Relaxed surfaces of TiGe (Pnma)

Miller indices refer to the conventional cell with roughly a = 6.7 Å, b = 3.8 Å, c = 5.1 Å. A slab's termination, or an adsorbate's site, needn't be the most stable one. Unless it was free, the lattice is the bulk crystal's, which may come from another functional.

A (210) slab (20 Ge and 20 Ti atoms), relaxed in r2SCAN:
40
Lattice="5.1082 0 0 0 10.0226 0 0 0 25.4067" pbc="T T F"
Ge 4.294 4.566 7.214
Ge 3.368 9.578 7.214
Ti 3.211 2.091 7.671
Ti 4.451 7.102 7.671
Ge 0.746 2.668 7.752
Ge 1.808 7.679 7.752
Ti 0.683 0.052 8.061
Ti 1.871 5.063 8.061
Ge 4.406 1.758 9.868
Ti 4.397 4.369 9.922
Ge 3.256 6.769 9.868
Ti 3.265 9.381 9.922
Ti 1.919 2.304 10.419
Ti 0.635 7.315 10.419
Ge 1.706 4.89 10.599
Ge 0.848 9.901 10.599
Ge 3.376 3.981 12.345
Ge 4.286 8.992 12.345
Ti 4.424 1.564 12.459
Ti 3.238 6.575 12.459
Ti 0.684 4.584 12.948
Ti 1.87 9.595 12.948
Ge 1.732 2.167 13.062
Ge 0.822 7.178 13.062
Ge 3.402 1.258 14.808
Ge 4.26 6.269 14.808
Ti 3.189 3.844 14.988
Ti 4.473 8.855 14.988
Ti 0.711 1.778 15.485
Ge 0.702 4.39 15.539
Ti 1.843 6.79 15.485
Ge 1.852 9.401 15.539
Ti 3.237 1.085 17.346
Ti 4.425 6.096 17.346
Ge 4.362 3.48 17.655
Ti 1.897 4.057 17.736
Ge 3.3 8.491 17.655
Ti 0.657 9.068 17.736
Ge 0.814 1.581 18.193
Ge 1.74 6.593 18.193

A (001) slab (12 Ge and 12 Ti atoms), relaxed in r2SCAN:
24
Lattice="3.7322 0 0 0 6.6886 0 0 0 28.6545" pbc="T T F"
Ge 2.799 3.531 7.413
Ti 0.933 5.245 7.577
Ge 2.799 0.346 8.076
Ti 0.933 2.157 8.606
Ti 2.799 4.541 9.908
Ge 0.933 6.357 10.012
Ti 2.799 1.173 11.017
Ge 0.933 3.014 10.996
Ti 0.933 5.491 12.463
Ge 2.799 3.67 12.604
Ge 2.799 0.334 13.484
Ti 0.933 2.145 13.646
Ti 2.799 4.543 15.008
Ge 0.933 6.354 15.171
Ge 0.933 3.018 16.051
Ti 2.799 1.198 16.192
Ti 0.933 5.516 17.637
Ge 2.799 3.675 17.658
Ge 2.799 0.332 18.643
Ti 0.933 2.147 18.747
Ti 2.799 4.532 20.048
Ge 0.933 6.343 20.578
Ti 2.799 1.444 21.077
Ge 0.933 3.158 21.242

A (110) slab (16 Ge and 16 Ti atoms), relaxed in r2SCAN:
32
Lattice="5.1082 0 0 0 7.6594 0 0 0 27.2623" pbc="T T F"
Ge 2.041 4.167 7.632
Ti 4.614 3.336 7.718
Ge 4.307 0.86 7.929
Ti 1.906 1.664 8.636
Ti 3.235 6.304 9.042
Ge 0.775 6.997 9.112
Ge 3.3 3.831 9.802
Ti 0.658 4.577 10.078
Ti 4.41 1.587 10.597
Ge 1.713 2.332 11.084
Ge 4.345 6.774 11.321
Ti 1.89 7.488 11.738
Ti 3.237 4.553 12.276
Ge 0.803 5.275 12.622
Ge 3.381 2.043 13
Ti 0.695 2.807 13.417
Ti 4.413 7.441 13.846
Ge 1.727 0.546 14.262
Ge 4.305 4.973 14.64
Ti 1.871 5.695 14.986
Ti 3.218 2.76 15.525
Ge 0.763 3.475 15.941
Ge 3.395 0.257 16.179
Ti 0.698 1.001 16.665
Ti 4.45 5.671 17.184
Ge 1.809 6.417 17.46
Ge 4.334 3.251 18.151
Ti 1.874 3.944 18.22
Ti 3.202 0.925 18.626
Ge 0.802 1.729 19.333
Ti 0.494 6.912 19.545
Ge 3.067 6.081 19.63

A (211) slab (20 Ge and 20 Ti atoms), relaxed in r2SCAN:
40
Lattice="6.3263 0 0 -1.9228 9.0035 0 0 0 24.8253" pbc="T T F"
Ge 1.285 2.478 7.359
Ti 0.2 0.043 7.656
Ge 4.268 6.43 7.715
Ge 0.323 7.346 7.793
Ge 5.162 2.388 7.974
Ti 3.22 4.003 8.098
Ti 3.05 0.79 8.154
Ti 0.006 4.722 8.545
Ti 2.229 7.096 9.543
Ge 5.291 0.429 9.811
Ti 0.937 2.122 10.087
Ge 4.406 5.405 10.143
Ge 1.941 4.551 10.182
Ti -0.953 7.82 10.206
Ge 2.894 0.534 10.669
Ti 4.139 2.845 10.65
Ti 0.012 5.085 11.806
Ge 1.213 7.379 11.982
Ti 5.075 0.1 12.399
Ge -0.273 2.54 12.396
Ge 2.196 3.363 12.429
Ti 3.174 5.804 12.427
Ge -1.213 7.528 12.843
Ti 1.91 0.818 13.02
Ti 4.11 3.058 14.175
Ge -0.971 5.369 14.156
Ge -0.018 1.352 14.643
Ti 0.953 7.087 14.62
Ge 3.843 0.498 14.682
Ti 0.986 3.781 14.738
Ge 2.958 5.474 15.014
Ti 4.097 7.811 15.282
Ti 1.917 1.181 16.28
Ti 5.029 1.9 16.727
Ti 5.199 5.113 16.671
Ge 3.087 3.515 16.852
Ge -0.323 7.561 17.032
Ge 2.058 8.476 17.11
Ti 1.723 5.86 17.169
Ge 0.638 3.425 17.466
